Crystal record: RbAgPo (P4/nmm)

RbAgPo was built from KAgPo (P4/nmm; itself a constructed crystal) by replacing K by Rb.

Our DFT code relaxed the cell in r2SCAN, with our DFT code's soft PAW datasets, plane waves to 600 eV, Gaussian smearing of 0.02 eV. A copy was also relaxed with the hybrid HSE06 (our DFT code), PBEsol (VASP) and PBEsol+D3(BJ)-ATM+SOC (our DFT code).

Computing times, on virtual CPUs of a shared Intel Xeon server
Method | k-points | One run
r2SCAN (our DFT code) | 5×5×3 | 69 s on 1 CPU
r2SCAN (VASP) | 5×5×3 | not given
PBEsol (VASP) | 5×5×3 | not given
PBEsol+D3(BJ)-ATM+SOC (our DFT code) | 5×5×3 | 46 s on 2 CPUs
rSCAN (VASP) | 5×5×3 | not given
M06-SX (VASP) | 3×3×2 | not given
HSE06 (our DFT code) | 4×4×2 | 1.8 min on 2 CPUs
One run is the wall time to compute the 6-atom cell from scratch, at fixed geometry with those k-points, plus any analysis of its bands, orbitals and charges, which differs between methods. Semilocal runs correct the energies, forces and stresses of HSE06 (our DFT code) for a coarse k-mesh, and a single run's time leaves them out.

Spin-orbit coupling splits the 6p bands of Po by 2 eV or more, so the gaps, masses and densities of states of a method without it are rough. The HSE06 k-mesh is coarse, which can put its gap about 0.1 eV off.

Band gap (eV): r2SCAN gives 0.60, HSE06 gives 0.81, PBEsol gives 0.07, PBEsol+D3(BJ)-ATM+SOC gives 0.00
Formation energy (eV/atom): r2SCAN gives −0.603, HSE06 gives −0.621, PBEsol gives −0.448, PBEsol+D3(BJ)-ATM+SOC gives −0.384
Volume per atom (Å³): r2SCAN gives 35.46, HSE06 gives 35.80, PBEsol gives 33.80, PBEsol+D3(BJ)-ATM+SOC gives 31.71
Harmonic-mean electron mass (m_e): r2SCAN gives 0.097, HSE06 gives 0.104
Highest TO phonon at Γ (cm⁻¹): r2SCAN gives 92, PBEsol gives 99, PBEsol+D3(BJ)-ATM+SOC gives 108

In r2SCAN the gap is direct; the valence edge is mainly Po p.

At 0 K, r2SCAN finds no imaginary vibration at the zone centre, though PBEsol finds a vibration that is very soft or unstable.

The crystal is tetragonal (P4/nmm). Its primitive cell in POSCAR format:
RbAgPo
1.0
5.0856 0 0
0 5.0856 0
0 0 8.226
Rb Ag Po
2 2 2
Direct
0.5 0 0.3233
0 0.5 0.6767
0 0 0
0.5 0.5 0
0.5 0 0.7995
0 0.5 0.2005